Relaxed structures from a DFT study of these cases:
- the reaction Hf(NH2)3* + F* + NH3(g) → Hf(NH2)4* + HF(g) at a top Hf atom (originally bonded to already come out onto the surface, 6.3 Å from its site, and has 6 F) on fluorinated monoclinic HfO2(-111), with 18.3 F per nm²
- the reaction Hf(NH2)4* → Hf vacancy + Hf(NH2)4(g) at a top Hf atom (originally bonded to already come out onto the surface, 6.3 Å from its site, and has 6 F) on fluorinated monoclinic HfO2(-111), with 18.3 F per nm²
- the reaction Hf* + 4 F* → Hf vacancy + HfF4(g) at a top Hf atom (originally bonded to already come out onto the surface, 6.3 Å from its site, and has 6 F) on fluorinated monoclinic HfO2(-111), with 18.3 F per nm²
- the reaction Hf* + 4 F* + 4 NH3(g) → Hf vacancy + Hf(NH2)4(g) + 4 HF(g) at a top Hf atom (originally bonded to already come out onto the surface, 6.3 Å from its site, and has 6 F) on fluorinated monoclinic HfO2(-111), with 18.3 F per nm²
- a top Hf atom (originally bonded to already come out onto the surface, 6.3 Å from its site, and has 6 F) carrying 3 NH2 (the surface has 3 F fewer) on fluorinated monoclinic HfO2(-111), with 18.3 F per nm²
- a top Hf atom (originally bonded to already come out onto the surface, 6.3 Å from its site, and has 6 F) carrying 4 NH2 (the surface has 4 F fewer) on fluorinated monoclinic HfO2(-111), with 18.3 F per nm²

They can include metastable forms and reference structures, such as a clean host or a free molecule. Learned potentials proposed many of the starting structures, and made any amorphous part.

A slab (F44H8Hf36N4O48), relaxed in r2SCAN+rVV10 with the first 48 atoms held:
140
Lattice="11.8704 0 0 -4.9449 11.0328 0 0 0 30" pbc="T T F"
F 9.338 1.95 6.002
F 3.736 5.632 6
F -1.868 9.308 6
F 6.496 1.331 6.55
F 0.893 5.012 6.549
F 7.156 8.689 6.55
F 2.478 2.904 6.79
F 8.741 6.584 6.793
F 3.136 10.257 6.793
F -0.059 2.375 6.91
F 6.208 6.051 6.912
F 0.603 9.726 6.913
F 7.902 3.656 7.112
F 2.297 7.333 7.113
F -3.308 11.009 7.113
F 10.588 0.273 7.436
F 4.982 3.952 7.436
F -0.624 7.63 7.437
O 4.238 0.622 7.831
Hf 9.644 2.478 7.787
O -1.368 4.301 7.831
Hf 4.039 6.155 7.787
O 4.898 7.978 7.832
Hf -1.566 9.832 7.787
Hf 6.326 0.195 8.047
Hf 0.721 3.875 8.045
Hf 6.986 7.552 8.046
Hf 3.796 2.488 8.232
Hf -1.809 6.166 8.234
Hf 4.457 9.844 8.233
F 8.348 0.873 8.5
F 2.743 4.551 8.499
F -2.862 8.229 8.502
Hf 0.484 0.349 8.714
Hf 6.749 4.027 8.713
Hf 1.143 7.705 8.713
F 1.806 2.053 8.871
O 5.873 2.157 8.941
F 8.072 5.729 8.873
O 0.267 5.835 8.941
F 2.467 9.407 8.875
O 6.533 9.512 8.942
O -0.677 2.062 9.205
O 5.588 5.74 9.205
O -0.017 9.419 9.206
O 8.494 3.226 9.455
O 2.889 6.904 9.455
O -2.716 10.583 9.456
O 3.815 2.918 10.178
O -1.786 6.578 10.164
O 4.47 10.27 10.164
O 6.606 0.218 10.495
O 1.003 3.882 10.501
O 7.257 7.55 10.476
O 0.207 0.255 10.81
O 6.48 3.931 10.821
O 0.865 7.592 10.82
Hf 5.499 1.989 11.108
Hf -0.094 5.641 11.096
Hf 6.154 9.328 11.084
O 4.859 7.771 11.246
O 4.208 0.426 11.256
Hf -0.286 2.308 11.318
O -1.395 4.09 11.287
Hf 5.967 5.988 11.311
Hf 0.367 9.677 11.301
O 9.627 1.691 11.544
Hf 8.54 3.485 11.524
O 4.019 5.36 11.545
Hf 2.923 7.146 11.512
O -1.575 9.037 11.549
Hf -2.678 10.843 11.49
Hf 8.363 0.119 11.704
Hf 2.755 3.783 11.747
Hf -2.861 7.475 11.672
O 1.781 1.837 11.965
O 8.028 5.525 11.994
O 2.399 9.202 11.969
O -3.977 9.282 12.311
O 7.252 1.929 12.362
O 1.634 5.557 12.384
O -1.201 6.487 12.622
O 5.114 10.199 12.622
O 4.459 2.865 12.672
O -0.244 2.531 13.367
O 6.003 6.293 13.358
O 0.403 10.01 13.354
O 3.293 7.424 13.592
O -2.349 11.014 13.609
O 8.852 3.74 13.722
O -3.236 7.354 13.77
O 3.034 10.938 13.808
O 2.34 3.588 13.896
F 0.822 7.431 13.863
Hf 1.454 1.733 14.108
Hf 7.765 5.48 14.113
Hf 2.112 9.117 14.074
F -4.804 11.023 14.119
F 6.422 3.717 14.199
F -0.215 4.873 14.409
F 6.15 8.665 14.448
F 5.517 1.325 14.494
Hf 7.632 1.907 14.615
Hf -1.186 6.95 14.56
Hf -3.566 9.281 14.553
Hf 5.034 10.587 14.61
Hf 4.386 3.306 14.664
Hf 1.898 5.613 14.692
O 9.652 1.46 14.791
O 3.952 5.209 14.876
O -1.548 8.841 14.924
Hf 4.828 7.009 15.048
Hf -0.739 10.69 15.083
Hf -1.373 3.245 15.234
F 3.231 1.743 15.361
F 3.816 9.143 15.399
F 6.522 5.824 15.704
N -2.606 5.881 15.706
F 0.968 9.475 15.694
N 0.357 2.034 15.927
F 2.687 7.057 15.894
F -2.883 10.682 15.915
F 0.239 6.59 15.963
F 7.378 0.713 16.125
N 8.447 3.102 16.242
F 1.756 4.468 16.245
H 8.742 6.598 16.229
F 7.924 8.311 16.173
F 5.97 10.523 16.318
H 0.066 1.154 16.36
F 5.283 3.133 16.362
H -2.103 5.282 16.429
H 0.843 2.556 16.649
H 8.019 3.96 16.579
F 4.482 0.09 16.9
F 5.094 7.477 16.863
H 8.423 2.469 17.039
N -1.056 4.137 17.096
H -0.163 4.538 17.363
H -1.538 3.843 17.935

A slab (F44H8Hf36N4O48), relaxed in r2SCAN+rVV10 with the first 48 atoms held:
140
Lattice="11.8704 0 0 -4.9449 11.0328 0 0 0 30" pbc="T T F"
F 9.338 1.95 6.002
F 3.736 5.632 6
F -1.868 9.308 6
F 6.496 1.331 6.55
F 0.893 5.012 6.549
F 7.156 8.689 6.55
F 2.478 2.904 6.79
F 8.741 6.584 6.793
F 3.136 10.257 6.793
F -0.059 2.375 6.91
F 6.208 6.051 6.912
F 0.603 9.726 6.913
F 7.902 3.656 7.112
F 2.297 7.333 7.113
F -3.308 11.009 7.113
F 10.588 0.273 7.436
F 4.982 3.952 7.436
F -0.624 7.63 7.437
O 4.238 0.622 7.831
Hf 9.644 2.478 7.787
O -1.368 4.301 7.831
Hf 4.039 6.155 7.787
O 4.898 7.978 7.832
Hf -1.566 9.832 7.787
Hf 6.326 0.195 8.047
Hf 0.721 3.875 8.045
Hf 6.986 7.552 8.046
Hf 3.796 2.488 8.232
Hf -1.809 6.166 8.234
Hf 4.457 9.844 8.233
F 8.348 0.873 8.5
F 2.743 4.551 8.499
F -2.862 8.229 8.502
Hf 0.484 0.349 8.714
Hf 6.749 4.027 8.713
Hf 1.143 7.705 8.713
F 1.806 2.053 8.871
O 5.873 2.157 8.941
F 8.072 5.729 8.873
O 0.267 5.835 8.941
F 2.467 9.407 8.875
O 6.533 9.512 8.942
O -0.677 2.062 9.205
O 5.588 5.74 9.205
O -0.017 9.419 9.206
O 8.494 3.226 9.455
O 2.889 6.904 9.455
O -2.716 10.583 9.456
O 3.812 2.928 10.186
O -1.784 6.568 10.173
O 4.47 10.269 10.166
O 6.588 0.211 10.469
O 1.01 3.88 10.533
O 7.273 7.565 10.469
O 0.217 0.245 10.814
O 6.482 3.937 10.817
O 0.871 7.595 10.825
Hf 5.472 1.991 11.108
Hf -0.074 5.636 11.114
Hf 6.162 9.329 11.092
O 4.868 7.78 11.229
O 4.2 0.422 11.275
Hf -0.273 2.292 11.319
O -1.385 4.088 11.342
Hf 5.965 5.995 11.28
Hf 0.356 9.679 11.298
O 9.59 1.69 11.506
Hf 8.541 3.488 11.495
O 4.032 5.359 11.529
Hf 2.933 7.135 11.515
Hf -2.685 10.851 11.516
O -1.584 9.042 11.555
Hf 8.351 0.113 11.679
Hf -2.848 7.468 11.685
Hf 2.766 3.77 11.796
O 1.849 1.838 11.969
O 8.025 5.55 11.979
O 2.384 9.228 11.974
O 7.208 1.898 12.315
O 1.675 5.572 12.382
O -3.995 9.251 12.359
O -1.175 6.519 12.631
O 5.123 10.237 12.631
O 4.487 2.857 12.729
O -0.288 2.204 13.296
O 5.97 6.266 13.34
O 0.394 10.029 13.372
O 8.591 3.674 13.643
O 3.367 7.525 13.557
O -2.425 10.954 13.656
O -3.22 7.276 13.827
O 3.02 11.002 13.874
O 2.293 3.543 13.966
F 0.814 7.423 13.968
Hf 7.679 5.467 14.07
Hf 2.108 9.107 14.061
Hf 1.329 1.714 14.164
F -0.083 4.913 14.297
Hf 7.756 2.024 14.436
F 6.348 3.75 14.462
F 6.095 8.664 14.494
F -4.785 10.916 14.498
Hf -1.19 6.755 14.602
Hf -3.484 9.202 14.57
Hf 5.021 10.629 14.615
F 5.693 1.339 14.736
Hf 4.33 3.282 14.755
O 3.925 5.214 14.831
Hf 1.827 5.539 14.785
O 9.631 1.501 14.936
O -1.469 8.721 14.932
Hf 4.791 7.014 15.037
Hf -0.731 10.636 15.115
F 3.269 1.622 15.317
F 3.762 9.225 15.426
F 9.292 5.54 15.464
F 6.578 5.965 15.71
F 1.075 9.587 15.73
F 2.64 7.102 15.836
F -2.732 10.548 16.018
F 0.171 6.495 16.063
N 0.485 2.024 16.192
F 7.867 8.385 16.221
F 1.852 4.478 16.383
H 0.795 2.952 16.497
N 7.903 2.418 16.598
F 4.943 3.24 16.575
N 5.585 10.753 16.731
H 1.008 1.389 16.799
F 4.577 0.1 16.919
Hf 10.189 2.038 16.949
H 7.592 3.333 16.925
F 4.992 7.516 16.867
H 6.532 10.504 17.008
H 7.314 1.789 17.148
F -1.376 3.908 17.179
H 5.008 10.152 17.317
N 10.174 1.594 18.912
H 10.145 0.701 19.381
H 10.162 2.326 19.614

A slab (F44H8Hf36N4O48), relaxed in r2SCAN+rVV10 with the first 48 atoms held:
140
Lattice="11.8704 0 0 -4.9449 11.0328 0 0 0 30" pbc="T T F"
F 9.338 1.95 6.002
F 3.736 5.632 6
F -1.868 9.308 6
F 6.496 1.331 6.55
F 0.893 5.012 6.549
F 7.156 8.689 6.55
F 2.478 2.904 6.79
F 8.741 6.584 6.793
F 3.136 10.257 6.793
F -0.059 2.375 6.91
F 6.208 6.051 6.912
F 0.603 9.726 6.913
F 7.902 3.656 7.112
F 2.297 7.333 7.113
F -3.308 11.009 7.113
F 10.588 0.273 7.436
F 4.982 3.952 7.436
F -0.624 7.63 7.437
O 4.238 0.622 7.831
Hf 9.644 2.478 7.787
O -1.368 4.301 7.831
Hf 4.039 6.155 7.787
O 4.898 7.978 7.832
Hf -1.566 9.832 7.787
Hf 6.326 0.195 8.047
Hf 0.721 3.875 8.045
Hf 6.986 7.552 8.046
Hf 3.796 2.488 8.232
Hf -1.809 6.166 8.234
Hf 4.457 9.844 8.233
F 8.348 0.873 8.5
F 2.743 4.551 8.499
F -2.862 8.229 8.502
Hf 0.484 0.349 8.714
Hf 6.749 4.027 8.713
Hf 1.143 7.705 8.713
F 1.806 2.053 8.871
O 5.873 2.157 8.941
F 8.072 5.729 8.873
O 0.267 5.835 8.941
F 2.467 9.407 8.875
O 6.533 9.512 8.942
O -0.677 2.062 9.205
O 5.588 5.74 9.205
O -0.017 9.419 9.206
O 8.494 3.226 9.455
O 2.889 6.904 9.455
O -2.716 10.583 9.456
O 3.817 2.918 10.19
O -1.774 6.606 10.164
O 4.475 10.274 10.169
O 6.6 0.209 10.487
O 1.022 3.873 10.518
O 7.264 7.574 10.473
O 0.221 0.261 10.812
O 6.484 3.939 10.826
O 0.868 7.598 10.819
Hf 5.497 1.995 11.13
Hf -0.08 5.633 11.116
Hf 6.132 9.34 11.1
O 4.859 7.771 11.232
O 4.212 0.418 11.288
Hf -0.267 2.313 11.304
O -1.401 4.108 11.26
Hf 5.968 6.001 11.285
Hf 0.385 9.671 11.283
O 9.625 1.696 11.537
Hf 8.542 3.488 11.52
O 4.04 5.344 11.545
Hf 2.925 7.125 11.51
Hf -2.67 10.861 11.48
O -1.571 9.056 11.589
Hf 8.37 0.127 11.708
Hf -2.841 7.467 11.668
Hf 2.774 3.764 11.79
O 1.87 1.806 11.995
O 8.025 5.574 11.971
O 2.419 9.198 11.97
O 7.228 1.904 12.343
O -3.978 9.287 12.311
O 1.662 5.569 12.358
O -1.194 6.519 12.633
O 4.479 2.828 12.739
O 5.131 10.189 12.674
O -0.186 2.554 13.261
O 5.984 6.319 13.349
O 0.449 10.028 13.335
O 8.595 3.715 13.619
O 3.305 7.412 13.579
O -2.434 10.947 13.782
O 3.04 10.988 13.805
O -3.24 7.316 13.852
F 0.798 7.485 13.941
O 2.352 3.611 13.97
Hf 7.696 5.463 14.064
Hf 2.168 9.112 14.059
Hf 1.302 1.843 14.17
F 0.117 0.019 14.294
F -0.042 5.026 14.344
F 6.321 3.787 14.378
Hf -3.508 9.275 14.414
Hf 7.809 2.028 14.554
Hf -1.179 6.825 14.61
O 9.788 1.661 14.72
F 6.284 8.697 14.67
Hf 4.989 10.755 14.681
F 5.708 1.341 14.787
Hf 4.35 3.311 14.766
Hf 1.885 5.636 14.758
O 3.985 5.246 14.936
O -1.529 8.811 14.92
Hf 4.831 7.051 15.05
Hf -0.649 10.673 14.985
F 3.28 1.613 15.306
F 3.883 9.126 15.327
F 9.318 5.597 15.468
F 6.66 6.052 15.72
F 1.104 9.681 15.701
F 2.626 7.175 15.87
F 8.142 0.6 16.148
F 0.14 6.66 16.084
N 0.542 2.022 16.199
F 1.829 4.569 16.349
F -3.667 9.768 16.271
N 8.127 3.066 16.436
H 0.874 2.92 16.565
F 4.981 3.17 16.575
H 8.182 4.067 16.594
N 5.633 10.889 16.719
H 0.988 1.321 16.794
Hf 10.176 2.135 16.856
F 5.034 7.498 16.894
F -0.922 10.753 16.858
H 6.552 10.551 16.984
H 7.475 2.715 17.136
F -1.121 3.948 17.117
H 4.97 10.42 17.332
N 9.981 1.759 18.824
H 9.814 0.893 19.315
H 9.997 2.513 19.501

A slab (F44H8Hf36N4O48), relaxed in r2SCAN+rVV10 with the first 48 atoms held:
140
Lattice="11.8704 0 0 -4.9449 11.0328 0 0 0 30" pbc="T T F"
F 9.338 1.95 6.002
F 3.736 5.632 6
F -1.868 9.308 6
F 6.496 1.331 6.55
F 0.893 5.012 6.549
F 7.156 8.689 6.55
F 2.478 2.904 6.79
F 8.741 6.584 6.793
F 3.136 10.257 6.793
F -0.059 2.375 6.91
F 6.208 6.051 6.912
F 0.603 9.726 6.913
F 7.902 3.656 7.112
F 2.297 7.333 7.113
F -3.308 11.009 7.113
F 10.588 0.273 7.436
F 4.982 3.952 7.436
F -0.624 7.63 7.437
O 4.238 0.622 7.831
Hf 9.644 2.478 7.787
O -1.368 4.301 7.831
Hf 4.039 6.155 7.787
O 4.898 7.978 7.832
Hf -1.566 9.832 7.787
Hf 6.326 0.195 8.047
Hf 0.721 3.875 8.045
Hf 6.986 7.552 8.046
Hf 3.796 2.488 8.232
Hf -1.809 6.166 8.234
Hf 4.457 9.844 8.233
F 8.348 0.873 8.5
F 2.743 4.551 8.499
F -2.862 8.229 8.502
Hf 0.484 0.349 8.714
Hf 6.749 4.027 8.713
Hf 1.143 7.705 8.713
F 1.806 2.053 8.871
O 5.873 2.157 8.941
F 8.072 5.729 8.873
O 0.267 5.835 8.941
F 2.467 9.407 8.875
O 6.533 9.512 8.942
O -0.677 2.062 9.205
O 5.588 5.74 9.205
O -0.017 9.419 9.206
O 8.494 3.226 9.455
O 2.889 6.904 9.455
O -2.716 10.583 9.456
O 3.818 2.926 10.182
O -1.786 6.576 10.173
O 4.471 10.267 10.168
O 6.597 0.2 10.472
O 1.009 3.886 10.527
O 7.267 7.567 10.476
O 0.213 0.244 10.819
O 6.481 3.937 10.819
O 0.877 7.601 10.829
Hf 5.482 1.986 11.108
Hf -0.098 5.645 11.124
Hf 6.173 9.327 11.088
O 4.206 0.421 11.271
Hf -0.267 2.3 11.317
O -1.394 4.09 11.32
Hf 5.966 6 11.286
O 4.86 7.787 11.253
Hf 0.359 9.676 11.299
O 9.598 1.686 11.521
Hf 8.54 3.487 11.498
O 4.027 5.358 11.532
Hf 2.933 7.134 11.506
Hf -2.684 10.854 11.521
O -1.579 9.049 11.552
Hf 8.354 0.111 11.682
Hf -2.831 7.47 11.707
Hf 2.77 3.756 11.774
O 1.848 1.841 11.952
O 8.018 5.552 11.975
O 2.407 9.215 11.999
O 7.214 1.887 12.317
O 1.659 5.569 12.381
O -3.99 9.256 12.361
O -1.164 6.523 12.649
O 5.121 10.229 12.637
O 4.501 2.853 12.717
O -0.257 2.309 13.296
O 5.962 6.297 13.343
O 0.405 10.016 13.369
O 8.595 3.679 13.63
O 3.263 7.406 13.601
O -2.424 10.996 13.65
O -3.233 7.284 13.83
O 2.337 3.557 13.943
O 3.028 10.993 13.895
Hf 7.67 5.475 14.06
F 0.781 7.42 14.124
Hf 2.092 9.1 14.075
Hf 1.333 1.744 14.172
Hf 7.784 2.03 14.445
F -0.046 5.036 14.442
F -4.796 10.95 14.438
F 6.368 3.749 14.465
Hf 1.944 5.59 14.638
F 6.115 8.69 14.562
Hf -3.5 9.222 14.587
Hf 5.017 10.63 14.598
F 5.69 1.342 14.72
Hf 4.362 3.262 14.749
Hf -1.24 6.784 14.683
O 9.659 1.511 14.912
O 3.99 5.197 14.866
O -1.489 8.777 14.874
Hf 4.8 7.018 15.094
Hf -0.744 10.657 15.113
F 3.262 1.642 15.334
F 3.812 9.16 15.39
F 9.221 5.528 15.475
F 6.569 5.967 15.712
F 1.096 9.649 15.733
F 2.63 7.066 15.89
F -2.761 10.569 16.009
N 0.504 2.023 16.199
F 7.958 8.302 16.211
F 1.734 4.609 16.295
F -0.238 6.725 16.341
H 0.875 2.921 16.525
F 5.566 10.822 16.544
N 7.915 2.401 16.602
F 4.969 3.214 16.572
H 0.97 1.329 16.791
F 4.538 0.092 16.925
H 7.529 3.29 16.92
F 4.995 7.46 16.923
Hf 10.219 2.057 16.958
H 7.379 1.729 17.155
H -0.509 4.544 17.314
N -1.335 3.969 17.439
H -2.039 4.558 17.871
N 10.158 1.222 18.776
H 10.126 0.225 18.947
H 10.182 1.713 19.659

A slab (F44H8Hf36N4O48), relaxed in r2SCAN+rVV10 with the first 48 atoms held:
140
Lattice="11.8704 0 0 -4.9449 11.0328 0 0 0 30" pbc="T T F"
F 9.338 1.95 6.002
F 3.736 5.632 6
F -1.868 9.308 6
F 6.496 1.331 6.55
F 0.893 5.012 6.549
F 7.156 8.689 6.55
F 2.478 2.904 6.79
F 8.741 6.584 6.793
F 3.136 10.257 6.793
F -0.059 2.375 6.91
F 6.208 6.051 6.912
F 0.603 9.726 6.913
F 7.902 3.656 7.112
F 2.297 7.333 7.113
F -3.308 11.009 7.113
F 10.588 0.273 7.436
F 4.982 3.952 7.436
F -0.624 7.63 7.437
O 4.238 0.622 7.831
Hf 9.644 2.478 7.787
O -1.368 4.301 7.831
Hf 4.039 6.155 7.787
O 4.898 7.978 7.832
Hf -1.566 9.832 7.787
Hf 6.326 0.195 8.047
Hf 0.721 3.875 8.045
Hf 6.986 7.552 8.046
Hf 3.796 2.488 8.232
Hf -1.809 6.166 8.234
Hf 4.457 9.844 8.233
F 8.348 0.873 8.5
F 2.743 4.551 8.499
F -2.862 8.229 8.502
Hf 0.484 0.349 8.714
Hf 6.749 4.027 8.713
Hf 1.143 7.705 8.713
F 1.806 2.053 8.871
O 5.873 2.157 8.941
F 8.072 5.729 8.873
O 0.267 5.835 8.941
F 2.467 9.407 8.875
O 6.533 9.512 8.942
O -0.677 2.062 9.205
O 5.588 5.74 9.205
O -0.017 9.419 9.206
O 8.494 3.226 9.455
O 2.889 6.904 9.455
O -2.716 10.583 9.456
O 3.792 2.905 10.185
O -1.798 6.578 10.181
O 4.485 10.304 10.159
O 6.596 0.197 10.481
O 1.008 3.867 10.521
O 7.27 7.559 10.492
O 0.213 0.261 10.805
O 6.483 3.95 10.815
O 0.876 7.613 10.825
Hf 5.474 1.996 11.11
Hf -0.105 5.661 11.134
Hf 6.156 9.318 11.088
O 4.853 7.775 11.208
O 4.201 0.418 11.268
Hf -0.267 2.309 11.252
O -1.375 4.083 11.307
Hf 5.971 6 11.297
Hf 0.37 9.679 11.292
Hf 8.542 3.509 11.519
O 4.023 5.355 11.542
Hf 2.927 7.134 11.493
O -1.577 9.046 11.547
Hf -2.678 10.837 11.497
O 9.67 1.695 11.618
Hf 8.369 0.12 11.7
Hf -2.84 7.466 11.747
Hf 2.78 3.769 11.809
O 8.018 5.553 12.01
O 2.434 9.225 11.986
O 1.749 1.824 12.053
O 7.242 1.912 12.27
O -3.98 9.277 12.331
O 1.637 5.579 12.357
O 5.089 10.148 12.623
O 4.482 2.846 12.69
O -1.174 6.538 12.663
O 5.97 6.344 13.34
F -0.175 2.579 13.362
O 0.447 9.992 13.356
O 8.714 3.681 13.599
O 3.258 7.367 13.56
O -2.307 10.948 13.617
O 8.049 0.038 13.891
O 2.371 3.624 13.938
O -3.249 7.356 13.912
Hf 7.653 5.401 14.105
Hf 2.174 9.112 14.058
Hf 1.505 1.657 14.207
F 0.781 7.468 14.164
O 0.193 0.085 14.353
Hf 7.699 2.12 14.429
O 6.459 3.779 14.542
F -0.039 5.118 14.504
Hf -3.531 9.358 14.529
F 5.697 1.311 14.621
F 6.225 8.742 14.55
Hf 5.164 10.747 14.582
Hf 1.97 5.615 14.651
Hf -1.26 6.851 14.714
F 9.79 1.674 14.777
Hf 4.52 3.375 14.773
O 4.028 5.275 14.959
Hf 4.833 7.083 15.034
O -1.548 8.858 15.012
Hf -0.626 10.671 15.059
F 3.376 1.67 15.164
F 3.944 9.138 15.191
F 9.261 5.501 15.472
F 6.659 6.209 15.723
F 1.186 9.692 15.71
F 2.652 7.186 15.852
F -2.722 10.886 15.954
N 0.712 2.066 16.237
H -0.21 2.498 16.165
F 7.767 1.897 16.324
F 1.756 4.722 16.331
F -0.373 6.83 16.42
F 4.751 3.136 16.647
H 1.268 2.78 16.715
N 7.745 9.07 16.654
N 5.375 10.741 16.726
F 4.557 0.054 16.905
F 5.082 7.682 16.864
H 6.996 8.413 16.868
H 9.729 0.418 17.165
H -3.314 8.76 17.19
H 5.109 9.864 17.173
Hf 0.61 0.185 17.454
H 3.166 0.04 18.397
N 2.2 0.181 18.671
F 11.461 0.732 18.965
H 2.15 0.338 19.669

A slab (F44H8Hf36N4O48), relaxed in r2SCAN+rVV10 with the first 48 atoms held:
140
Lattice="11.8704 0 0 -4.9449 11.0328 0 0 0 30" pbc="T T F"
F 9.338 1.95 6.002
F 3.736 5.632 6
F -1.868 9.308 6
F 6.496 1.331 6.55
F 0.893 5.012 6.549
F 7.156 8.689 6.55
F 2.478 2.904 6.79
F 8.741 6.584 6.793
F 3.136 10.257 6.793
F -0.059 2.375 6.91
F 6.208 6.051 6.912
F 0.603 9.726 6.913
F 7.902 3.656 7.112
F 2.297 7.333 7.113
F -3.308 11.009 7.113
F 10.588 0.273 7.436
F 4.982 3.952 7.436
F -0.624 7.63 7.437
O 4.238 0.622 7.831
Hf 9.644 2.478 7.787
O -1.368 4.301 7.831
Hf 4.039 6.155 7.787
O 4.898 7.978 7.832
Hf -1.566 9.832 7.787
Hf 6.326 0.195 8.047
Hf 0.721 3.875 8.045
Hf 6.986 7.552 8.046
Hf 3.796 2.488 8.232
Hf -1.809 6.166 8.234
Hf 4.457 9.844 8.233
F 8.348 0.873 8.5
F 2.743 4.551 8.499
F -2.862 8.229 8.502
Hf 0.484 0.349 8.714
Hf 6.749 4.027 8.713
Hf 1.143 7.705 8.713
F 1.806 2.053 8.871
O 5.873 2.157 8.941
F 8.072 5.729 8.873
O 0.267 5.835 8.941
F 2.467 9.407 8.875
O 6.533 9.512 8.942
O -0.677 2.062 9.205
O 5.588 5.74 9.205
O -0.017 9.419 9.206
O 8.494 3.226 9.455
O 2.889 6.904 9.455
O -2.716 10.583 9.456
O 3.788 2.907 10.189
O -1.795 6.573 10.176
O 4.485 10.307 10.158
O 6.591 0.206 10.478
O 1.007 3.859 10.519
O 7.271 7.559 10.479
O 0.214 0.261 10.805
O 6.483 3.948 10.814
O 0.872 7.61 10.822
Hf 5.466 2.001 11.112
Hf -0.083 5.65 11.116
Hf 6.149 9.32 11.087
O 4.859 7.771 11.197
O 4.197 0.419 11.271
Hf -0.269 2.305 11.253
O -1.37 4.083 11.32
Hf 5.967 5.995 11.293
Hf 0.371 9.681 11.292
Hf 8.542 3.509 11.519
O 4.03 5.353 11.541
Hf 2.925 7.131 11.502
O -1.578 9.041 11.549
Hf -2.678 10.834 11.496
O 9.664 1.697 11.609
Hf 8.363 0.124 11.697
Hf -2.858 7.469 11.719
Hf 2.775 3.779 11.83
O 8.018 5.552 12.009
O 2.426 9.235 11.968
O 1.754 1.817 12.062
O 7.238 1.918 12.273
O 1.652 5.578 12.342
O -3.984 9.273 12.327
O -1.184 6.538 12.633
O 5.089 10.156 12.623
O 4.471 2.851 12.702
O 5.972 6.323 13.343
F -0.197 2.507 13.366
O 0.455 10.012 13.354
O 3.331 7.438 13.531
O 8.71 3.683 13.611
O -2.301 10.916 13.627
O 8.049 0.041 13.889
O -3.236 7.349 13.886
O 2.334 3.614 13.964
F 0.812 7.469 13.976
Hf 2.195 9.115 14.047
Hf 7.658 5.401 14.11
Hf 1.508 1.637 14.208
F -0.07 5.003 14.332
O 0.208 0.051 14.372
Hf 7.686 2.122 14.434
O 6.443 3.784 14.546
F 6.227 8.729 14.545
Hf -3.52 9.332 14.529
F 5.694 1.309 14.63
Hf -1.209 6.83 14.611
Hf 5.17 10.742 14.587
F 9.78 1.666 14.793
Hf 4.496 3.388 14.779
Hf 1.859 5.588 14.785
O 3.961 5.283 14.961
Hf 4.819 7.073 15.006
O -1.512 8.8 15.038
Hf -0.613 10.65 15.059
F 3.374 1.656 15.166
F 3.942 9.157 15.221
F 9.323 5.545 15.47
F 6.671 6.207 15.722
F 1.167 9.623 15.703
F 2.623 7.213 15.818
F -2.681 10.822 15.972
F 0.086 6.614 16.11
H -0.219 2.416 16.185
F 7.759 1.915 16.332
N 0.712 2.001 16.255
F 1.771 4.597 16.407
H 1.259 2.715 16.74
F 4.727 3.155 16.654
N 7.747 9.026 16.655
N 5.393 10.746 16.732
F 5.058 7.652 16.847
F 4.611 0.073 16.892
H 6.984 8.38 16.853
H 9.762 0.436 17.167
H -3.318 8.689 17.184
H 5.107 9.878 17.185
Hf 0.641 0.122 17.47
H 3.222 0.082 18.367
N 2.255 0.17 18.659
F 11.509 0.571 19.024
H 2.217 0.329 19.657
